Relaxed structures from a DFT study of the As vacancy at the As core of the 30° Shockley partial in GaAs (F-43m)

They can include metastable forms and reference structures, such as a clean host or a free molecule. Learned potentials proposed many of the starting structures, and made any amorphous part.

The defect in the dipole's cell (As287Ga288, charge -2, net moment 1 μB), relaxed in r2SCAN:
575
Lattice="21.4436 -19.6645 0.9696 20.3312 19.6645 -0.8532 0 0 16.0337" pbc="T T T"
As 12.495 9.387 -0.356
Ga 28.733 10.267 -0.277
As 17.181 6.116 -0.187
As 24.154 6.133 -0.151
Ga 26.459 6.959 -0.201
As 19.493 9.393 -0.158
As 26.438 9.413 -0.202
Ga 14.825 10.202 -0.229
As 14.856 12.667 -0.2
Ga 17.224 3.66 -0.123
Ga 24.213 3.679 -0.101
Ga 19.504 6.936 -0.149
Ga 21.814 10.218 -0.148
As 21.833 12.674 -0.105
Ga 17.188 13.481 -0.123
Ga 24.153 13.504 -0.125
As 17.251 15.938 -0.034
As 24.209 15.958 -0.035
Ga 19.583 16.771 0
As 12.771 -0.475 0.061
Ga 12.974 -2.915 0.172
Ga 26.857 -2.858 0.232
As 29.298 -6.942 0.404
As 10.705 -3.733 0.438
As 31.644 -3.585 0.396
Ga 10.708 -6.169 0.451
Ga 31.626 -6.07 0.497
As 8.402 -6.96 0.615
Ga 6.206 -2.885 0.795
Ga 34.001 -2.806 0.867
As 41.194 -0.429 1.127
Ga 4.138 0.4 1.085
As 6.474 -0.45 1.158
Ga 38.916 0.415 1.175
As 34.162 -0.362 1.287
As 4.257 2.866 1.253
Ga 6.621 3.617 1.363
As 6.662 6.096 1.424
Ga 34.487 3.756 1.509
As 34.525 6.199 1.535
Ga 9 6.906 1.565
Ga 11.33 10.244 1.618
As 11.283 2.515 1.704
As 32.187 3.002 1.676
As 13.636 6.022 1.719
Ga 29.908 7.013 1.672
As 29.897 9.451 1.694
Ga 13.615 3.512 1.792
Ga 27.674 3.688 1.849
As 27.622 6.145 1.792
Ga 15.969 6.885 1.801
As 15.982 9.36 1.785
As 22.987 9.417 1.849
Ga 18.311 10.191 1.841
Ga 25.303 10.26 1.813
As 18.424 2.854 1.895
As 25.377 2.86 1.907
Ga 20.736 3.675 1.91
As 20.685 6.131 1.859
Ga 22.999 6.958 1.853
As 18.337 12.654 1.881
As 25.334 12.724 1.856
Ga 20.661 13.481 1.904
As 16.269 -0.43 2.022
As 23.21 -0.42 2.038
As 30.039 -0.405 1.952
Ga 11.269 -0.137 2.04
Ga 18.56 0.402 2.016
Ga 25.51 0.406 2.004
As 20.712 15.938 1.992
Ga 23.033 16.772 1.98
As 18.729 -16.786 2.219
Ga 21.047 -15.959 2.197
Ga 21.102 -6.139 2.248
As 14.106 -3.698 2.227
As 21.043 -3.686 2.172
Ga 16.394 -2.881 2.164
Ga 23.353 -2.872 2.182
As 21.109 -13.503 2.262
Ga 16.5 -12.666 2.311
Ga 23.433 -12.687 2.282
As 16.505 -10.218 2.324
As 23.454 -10.23 2.296
Ga 18.814 -9.404 2.285
As 18.792 -6.953 2.256
As 25.772 -6.965 2.309
Ga 14.167 -6.141 2.303
As 28.051 -3.681 2.281
Ga 30.371 -2.819 2.32
Ga 11.882 -9.425 2.427
Ga 25.783 -9.426 2.351
As 11.876 -6.989 2.418
Ga 28.096 -6.139 2.38
Ga 9.779 -2.465 2.398
Ga 32.166 0.661 2.378
As 30.454 -10.274 2.489
As 32.794 -6.94 2.537
Ga 7.325 -6.057 2.65
As 7.447 -3.578 2.739
Ga 35.136 -6.153 2.761
As 35.19 -3.693 2.85
Ga 37.547 -2.891 2.949
As 2.824 -0.425 2.985
Ga 0.545 0.42 3.034
As 37.782 -0.437 3.165
Ga 35.502 0.368 3.257
Ga 7.539 0.299 3.446
As 7.823 2.766 3.397
As 35.613 2.859 3.463
Ga 10.195 3.541 3.627
As 10.168 6.038 3.593
Ga 33.376 7.016 3.556
As 12.494 9.388 3.646
Ga 31.081 3.859 3.69
As 31.049 6.275 3.68
Ga 12.486 6.906 3.691
Ga 28.742 10.253 3.718
As 14.904 2.824 3.825
As 28.838 2.87 3.841
As 17.179 6.112 3.819
Ga 26.463 6.964 3.801
As 19.488 9.387 3.846
As 26.44 9.416 3.803
Ga 14.823 10.208 3.775
As 14.848 12.675 3.808
As 21.908 2.855 3.925
Ga 17.223 3.657 3.874
Ga 24.211 3.676 3.904
As 24.159 6.132 3.854
Ga 19.501 6.932 3.853
Ga 21.807 10.21 3.854
As 21.818 12.662 3.895
Ga 17.181 13.484 3.888
Ga 24.133 13.488 3.867
As 12.787 -0.487 4.02
As 19.735 -0.416 4.035
As 26.625 -0.42 4.05
Ga 15.06 0.377 3.985
Ga 22.035 0.401 4.027
Ga 28.909 0.387 3.976
As 17.237 15.942 3.986
As 24.162 15.933 3.952
Ga 19.568 16.776 4.013
As 22.189 -16.784 4.194
Ga 17.578 -15.963 4.24
Ga 24.528 -15.961 4.222
As 17.567 -3.687 4.18
As 24.532 -3.694 4.211
Ga 19.866 -2.867 4.16
Ga 26.848 -2.866 4.249
As 17.641 -13.505 4.3
As 24.592 -13.504 4.287
Ga 19.953 -12.685 4.273
As 19.97 -10.228 4.288
Ga 15.348 -9.399 4.334
Ga 22.287 -9.414 4.294
As 15.325 -6.954 4.307
As 22.27 -6.959 4.263
Ga 17.627 -6.136 4.257
Ga 24.59 -6.149 4.295
Ga 12.975 -2.91 4.272
Ga 26.935 -12.718 4.373
As 13.042 -10.21 4.421
As 26.96 -10.246 4.37
As 29.301 -6.943 4.41
Ga 10.71 -6.146 4.407
As 10.689 -3.708 4.362
As 31.658 -3.585 4.4
Ga 29.292 -9.422 4.467
Ga 31.63 -6.071 4.502
As 8.414 -6.969 4.615
Ga 6.134 -2.885 4.751
Ga 34.039 -2.845 4.86
Ga 32.249 0.656 4.863
Ga 3.867 0.438 5.035
As 6.071 -0.462 5.185
As 41.163 -0.422 5.151
Ga 38.873 0.411 5.215
As 34.369 -0.429 5.285
As 4.225 2.876 5.257
Ga 6.616 3.616 5.382
As 6.651 6.096 5.416
Ga 34.507 3.761 5.484
As 34.533 6.201 5.535
As 32.223 2.982 5.639
Ga 8.995 6.893 5.568
Ga 11.329 10.24 5.624
As 9.315 -0.504 5.683
As 11.411 2.782 5.705
As 13.682 6.113 5.726
Ga 29.903 7.027 5.71
As 29.893 9.463 5.714
Ga 13.716 3.648 5.802
Ga 27.666 3.695 5.827
As 27.618 6.152 5.799
Ga 16.006 6.933 5.809
As 16 9.393 5.79
Ga 18.326 10.206 5.848
Ga 25.276 10.218 5.82
As 30.236 -0.348 5.947
As 18.42 2.852 5.899
As 25.371 2.861 5.915
Ga 20.731 3.667 5.917
As 20.676 6.122 5.865
Ga 22.989 6.941 5.858
As 22.965 9.393 5.854
As 18.346 12.663 5.886
As 25.274 12.665 5.857
Ga 20.667 13.486 5.909
As 16.254 -0.424 6.016
Ga 11.578 0.321 5.984
Ga 18.549 0.4 6.018
Ga 25.476 0.406 6.037
As 20.714 15.94 5.996
Ga 23.032 16.779 5.982
As 23.187 -0.422 6.056
As 18.715 -16.788 6.231
Ga 21.034 -15.959 6.208
As 21.038 -3.687 6.181
Ga 16.407 -2.87 6.18
Ga 23.347 -2.873 6.191
As 21.106 -13.502 6.272
Ga 16.505 -12.662 6.316
Ga 23.43 -12.686 6.291
As 16.506 -10.214 6.331
As 23.456 -10.227 6.304
Ga 18.815 -9.403 6.294
As 18.791 -6.953 6.265
As 25.78 -6.956 6.316
Ga 14.165 -6.154 6.321
Ga 21.1 -6.139 6.257
As 14.132 -3.715 6.264
As 28.076 -3.661 6.286
Ga 30.4 -2.782 6.318
Ga 11.875 -9.4 6.433
Ga 25.786 -9.419 6.356
As 11.86 -6.959 6.41
Ga 28.108 -6.126 6.385
Ga 9.516 -2.86 6.356
As 30.454 -10.283 6.493
As 32.791 -6.942 6.546
Ga 7.247 -6.165 6.641
As 7.25 -3.736 6.716
Ga 35.131 -6.153 6.779
As 35.175 -3.691 6.884
Ga 37.527 -2.878 6.97
As 2.776 -0.422 7.03
Ga 7.535 0.335 7.135
Ga 0.519 0.42 7.067
As 37.703 -0.417 7.217
Ga 35.409 0.449 7.342
As 7.795 2.8 7.401
As 35.594 2.909 7.484
Ga 10.172 3.571 7.646
As 10.167 6.063 7.61
Ga 33.372 7.002 7.559
Ga 31.081 3.739 7.677
As 31.068 6.19 7.677
Ga 12.491 6.926 7.705
As 12.498 9.403 7.657
Ga 28.731 10.26 7.729
As 14.929 2.849 7.835
As 28.808 2.891 7.839
As 17.19 6.126 7.828
Ga 26.457 6.954 7.812
As 26.434 9.405 7.812
Ga 14.831 10.213 7.784
As 14.857 12.675 7.816
Ga 28.992 0.445 7.911
As 21.907 2.853 7.935
Ga 17.241 3.669 7.887
Ga 24.211 3.676 7.914
As 24.151 6.129 7.864
Ga 19.509 6.939 7.864
As 19.491 9.394 7.856
Ga 21.808 10.212 7.864
As 21.817 12.667 7.905
Ga 17.189 13.486 7.893
Ga 24.131 13.494 7.877
As 12.786 -0.434 8.034
As 19.723 -0.418 8.043
As 26.691 -0.408 8.028
Ga 15.069 0.393 7.996
Ga 22.019 0.4 8.041
As 17.249 15.941 7.985
As 24.164 15.945 7.962
Ga 19.579 16.773 8.021
As 22.181 -16.783 8.203
Ga 24.517 -15.956 8.23
As 17.569 -3.688 8.193
As 24.54 -3.686 8.216
Ga 12.926 -2.879 8.231
Ga 19.866 -2.869 8.173
Ga 26.859 -2.858 8.248
Ga 17.577 -15.957 8.254
As 17.639 -13.5 8.31
As 24.589 -13.5 8.298
Ga 19.953 -12.683 8.283
As 19.972 -10.226 8.297
Ga 15.344 -9.41 8.345
Ga 22.289 -9.411 8.303
As 15.323 -6.965 8.321
As 22.274 -6.955 8.27
Ga 17.624 -6.139 8.266
Ga 24.595 -6.143 8.3
Ga 26.933 -12.713 8.375
As 13.033 -10.217 8.422
As 26.959 -10.243 8.373
As 29.299 -6.943 8.418
Ga 10.698 -6.141 8.418
As 10.647 -3.708 8.377
As 31.646 -3.584 8.412
Ga 29.292 -9.421 8.47
Ga 31.627 -6.07 8.512
As 8.398 -6.972 8.618
Ga 6.14 -2.877 8.77
Ga 34.004 -2.805 8.885
Ga 3.979 0.417 9.021
As 6.236 -0.428 9.062
As 41.177 -0.428 9.178
Ga 38.904 0.413 9.212
As 34.17 -0.362 9.31
As 4.233 2.875 9.256
Ga 6.605 3.656 9.366
As 6.649 6.126 9.425
Ga 34.486 3.758 9.528
As 34.523 6.202 9.552
Ga 8.993 6.921 9.577
Ga 11.333 10.253 9.635
As 11.416 2.796 9.712
As 32.187 3.003 9.694
As 13.688 6.124 9.736
Ga 29.906 7.013 9.687
As 29.892 9.45 9.706
Ga 13.724 3.659 9.806
As 27.619 6.144 9.808
Ga 16.012 6.941 9.818
As 16.003 9.401 9.802
Ga 25.274 10.216 9.826
As 9.42 -0.548 9.866
As 18.426 2.855 9.912
As 25.374 2.86 9.924
Ga 20.735 3.67 9.927
Ga 27.672 3.688 9.866
As 20.678 6.124 9.875
Ga 22.99 6.941 9.87
As 22.965 9.394 9.864
Ga 18.328 10.214 9.858
As 18.347 12.671 9.899
As 25.273 12.663 9.864
Ga 20.67 13.491 9.921
As 16.259 -0.417 10.027
As 30.042 -0.404 9.969
Ga 11.619 0.347 10.047
Ga 18.552 0.402 10.03
Ga 25.506 0.405 10.02
As 20.721 15.946 10.012
Ga 23.042 16.783 9.995
As 23.205 -0.42 10.054
As 18.721 -16.787 10.238
Ga 21.037 -15.957 10.216
As 14.098 -3.697 10.237
As 21.046 -3.686 10.189
Ga 16.388 -2.867 10.18
Ga 23.354 -2.872 10.199
As 21.108 -13.502 10.281
Ga 16.501 -12.669 10.329
Ga 23.431 -12.684 10.302
As 16.506 -10.222 10.34
As 23.454 -10.228 10.314
Ga 18.815 -9.406 10.303
As 18.793 -6.955 10.272
As 25.773 -6.963 10.324
Ga 14.152 -6.144 10.319
Ga 21.103 -6.14 10.265
As 28.053 -3.681 10.297
Ga 30.372 -2.82 10.337
Ga 11.872 -9.406 10.437
Ga 25.783 -9.422 10.363
As 11.851 -6.965 10.416
Ga 28.099 -6.14 10.395
Ga 9.534 -2.874 10.43
Ga 32.169 0.661 10.396
As 30.456 -10.263 10.504
As 32.798 -6.933 10.555
Ga 7.246 -6.174 10.649
As 7.262 -3.745 10.727
Ga 35.14 -6.149 10.78
As 35.195 -3.69 10.87
Ga 37.554 -2.89 10.974
As 2.85 -0.418 11.03
Ga 0.565 0.417 11.083
Ga 7.571 0.367 11.09
As 37.787 -0.436 11.205
Ga 35.505 0.369 11.287
As 7.791 2.827 11.381
As 35.614 2.86 11.482
Ga 10.167 3.591 11.639
As 10.168 6.078 11.616
Ga 33.371 7.025 11.571
Ga 31.08 3.861 11.708
As 31.046 6.278 11.697
Ga 12.494 6.932 11.714
As 12.5 9.409 11.667
Ga 28.737 10.237 11.737
As 14.93 2.849 11.844
As 17.191 6.127 11.837
Ga 26.46 6.957 11.819
As 26.433 9.406 11.82
Ga 14.832 10.222 11.796
As 14.857 12.687 11.829
As 21.904 2.853 11.945
As 28.837 2.87 11.858
Ga 17.242 3.671 11.897
Ga 24.208 3.672 11.923
As 24.154 6.127 11.873
Ga 19.51 6.94 11.873
As 19.494 9.396 11.865
Ga 21.811 10.215 11.874
As 21.824 12.67 11.915
Ga 17.192 13.493 11.91
Ga 24.139 13.494 11.888
Ga 15.111 0.396 12.028
Ga 22.028 0.4 12.045
Ga 28.908 0.387 11.991
As 17.253 15.949 12.009
As 24.18 15.948 11.973
Ga 19.591 16.779 12.04
As 12.841 -0.451 12.053
As 19.726 -0.416 12.053
As 26.623 -0.42 12.065
As 22.188 -16.783 12.21
Ga 24.524 -15.961 12.23
As 17.57 -3.687 12.187
As 24.534 -3.696 12.229
Ga 19.867 -2.867 12.174
Ga 17.579 -15.965 12.262
As 17.643 -13.506 12.319
As 24.592 -13.503 12.307
Ga 19.956 -12.687 12.293
As 19.972 -10.23 12.306
Ga 15.346 -9.404 12.347
Ga 22.289 -9.415 12.314
As 15.322 -6.961 12.315
As 22.272 -6.96 12.281
Ga 24.592 -6.151 12.312
Ga 17.624 -6.137 12.27
Ga 12.949 -2.899 12.25
Ga 26.849 -2.866 12.265
Ga 26.93 -12.698 12.382
As 13.033 -10.199 12.434
As 26.958 -10.233 12.385
As 29.303 -6.94 12.429
Ga 10.706 -6.178 12.446
As 10.675 -3.747 12.409
As 31.659 -3.584 12.418
Ga 29.294 -9.418 12.486
Ga 31.632 -6.07 12.521
As 8.4 -6.99 12.625
Ga 6.163 -2.892 12.778
Ga 34.039 -2.845 12.879
Ga 32.245 0.658 12.881
Ga 4.045 0.414 13.041
As 6.327 -0.435 13.05
As 41.202 -0.422 13.202
As 34.362 -0.429 13.306
Ga 38.901 0.41 13.252
As 4.245 2.874 13.259
Ga 6.602 3.671 13.351
As 6.65 6.133 13.43
Ga 34.506 3.763 13.5
As 34.532 6.204 13.548
Ga 8.998 6.907 13.596
Ga 11.331 10.245 13.648
As 11.398 2.814 13.719
As 32.222 2.984 13.656
As 13.683 6.12 13.746
Ga 29.902 7.026 13.731
As 29.89 9.463 13.738
Ga 13.72 3.656 13.812
Ga 27.665 3.694 13.845
As 27.616 6.151 13.819
Ga 16.008 6.937 13.826
As 16.005 9.398 13.81
Ga 25.275 10.213 13.838
As 18.419 2.852 13.925
As 25.371 2.86 13.933
Ga 20.731 3.668 13.94
As 20.675 6.122 13.886
Ga 22.988 6.94 13.878
As 22.964 9.393 13.874
Ga 18.331 10.212 13.867
As 18.358 12.669 13.908
As 25.272 12.66 13.879
Ga 20.683 13.494 13.933
As 30.233 -0.348 13.963
Ga 11.695 0.388 14.02
Ga 18.555 0.401 14.049
As 20.748 15.95 14.023
Ga 23.078 16.787 14.014
As 16.26 -0.425 14.062
As 23.186 -0.423 14.072
Ga 25.475 0.405 14.053
Ga 21.046 -15.964 14.229
As 14.139 -3.727 14.23
As 21.038 -3.687 14.196
Ga 16.413 -2.874 14.185
Ga 23.347 -2.874 14.208
As 18.724 -16.788 14.252
As 21.111 -13.506 14.293
Ga 16.505 -12.662 14.332
Ga 23.436 -12.69 14.313
As 16.505 -10.215 14.346
As 23.458 -10.231 14.325
Ga 18.814 -9.404 14.309
As 18.791 -6.953 14.278
As 25.781 -6.958 14.336
Ga 14.165 -6.166 14.326
Ga 21.1 -6.139 14.273
As 28.075 -3.661 14.303
Ga 30.399 -2.782 14.336
Ga 25.787 -9.422 14.379
As 11.857 -6.965 14.45
Ga 28.108 -6.126 14.403
As 9.538 -0.609 14.39
As 30.456 -10.273 14.519
Ga 11.873 -9.406 14.459
Ga 9.557 -3.012 14.469
As 32.793 -6.938 14.567
Ga 7.246 -6.19 14.658
As 7.255 -3.76 14.748
Ga 35.133 -6.151 14.799
As 35.177 -3.69 14.903
Ga 37.53 -2.879 14.987
As 2.943 -0.418 15.065
Ga 0.636 0.411 15.094
Ga 7.486 0.408 15.136
As 37.7 -0.417 15.232
Ga 35.407 0.451 15.357
As 7.776 2.843 15.373
As 35.596 2.911 15.499
As 10.163 6.034 15.634
Ga 33.374 6.996 15.575
Ga 10.165 3.529 15.701
Ga 31.08 3.738 15.694
As 31.068 6.189 15.695
Ga 12.481 6.903 15.731
Ga 28.99 0.445 15.928
As 14.903 2.827 15.855
As 28.808 2.89 15.856
As 26.69 -0.409 16.044
As 21.91 2.854 15.954
As 19.732 -0.419 16.066
Ga 15.066 0.379 16.053
Ga 22.026 0.4 16.061
As 22.207 -16.787 16.222
Ga 24.543 -15.972 16.244
As 17.569 -3.691 16.205
As 24.539 -3.688 16.234
Ga 19.866 -2.871 16.188
Ga 17.58 -15.956 16.272
As 17.639 -13.499 16.327
As 24.6 -13.513 16.319
Ga 19.954 -12.683 16.299
As 19.971 -10.226 16.313
Ga 22.289 -9.411 16.32
As 15.325 -6.965 16.332
As 22.273 -6.955 16.287
Ga 17.626 -6.142 16.279
Ga 24.595 -6.145 16.319
Ga 26.94 -12.721 16.405
As 13.037 -10.226 16.441
As 26.961 -10.249 16.4
Ga 15.345 -9.41 16.36
Ga 29.291 -9.42 16.494
